Relaxed crystal structures

Nb3Ge2 (P4/mbm), relaxed in PBEsol:
{"group": "P4/mbm", "cell": {"a": 6.816, "c": 3.529}, "sites": [["Nb", "2a", 0, 0, 0], ["Nb", "4h", 0.1677, 0.6677, 0.5], ["Ge", "4g", 0.3667, 0.8667, 0]]}

Ta3Ge2 (P4/mbm), relaxed in PBEsol:
{"group": "P4/mbm", "cell": {"a": 6.801, "c": 3.513}, "sites": [["Ta", "2a", 0, 0, 0], ["Ta", "4h", 0.1652, 0.6652, 0.5], ["Ge", "4g", 0.3652, 0.8652, 0]]}

PrFeGe3 (I4mm), relaxed in r2SCAN:
{"group": "I4mm", "cell": {"a": 4.368, "c": 9.894}, "sites": [["Pr", "2a", 0, 0, 0], ["Fe", "2a", 0, 0, 0.3301], ["Ge", "2a", 0, 0, 0.5616], ["Ge", "4b", 0, 0.5, 0.2413]]}

Nd2CoGe2 (C2/m), relaxed in r2SCAN:
{"group": "C2/m", "cell": {"a": 11.055, "b": 4.3, "c": 10.544, "beta": 119.36}, "sites": [["Nd", "4i", -0.0032, 0, 0.1688], ["Nd", "4i", 0.1854, 0, 0.5986], ["Co", "4i", 0.2775, 0, 0.1241], ["Ge", "4i", 0.3372, 0, 0.9287], ["Ge", "4i", 0.4988, 0, 0.6312]]}

Nd2CoGe2 (C2/m), relaxed in PBEsol:
{"group": "C2/m", "cell": {"a": 10.94, "b": 4.224, "c": 10.36, "beta": 119.86}, "sites": [["Nd", "4i", 0.0022, 0, 0.1674], ["Nd", "4i", 0.1833, 0, 0.6014], ["Co", "4i", 0.277, 0, 0.1181], ["Ge", "4i", 0.3355, 0, 0.9268], ["Ge", "4i", 0.4982, 0, 0.6357]]}

Sc2CoGeSi (C2/m), relaxed in r2SCAN:
{"group": "C2/m", "cell": {"a": 9.858, "b": 3.974, "c": 9.547, "beta": 118.65}, "sites": [["Sc", "4i", 0.0026, 0, 0.3333], ["Sc", "4i", 0.1829, 0, 0.1089], ["Co", "4i", 0.2703, 0, 0.622], ["Ge", "4i", 0.4813, 0, 0.1271], ["Si", "4i", 0.3541, 0, 0.4315]]}

Nb3Ga2 (P4/mbm), no spin, relaxed in r2SCAN:
{"group": "P4/mbm", "cell": {"a": 6.904, "c": 3.511}, "sites": [["Nb", "2a", 0, 0, 0], ["Nb", "4h", 0.1758, 0.6758, 0.5], ["Ga", "4g", 0.3746, 0.8746, 0]]}

Ta3Ga2 (P4/mbm), no spin, relaxed in r2SCAN:
{"group": "P4/mbm", "cell": {"a": 6.855, "c": 3.495}, "sites": [["Ta", "2a", 0, 0, 0], ["Ta", "4h", 0.1753, 0.6753, 0.5], ["Ga", "4g", 0.3744, 0.8744, 0]]}
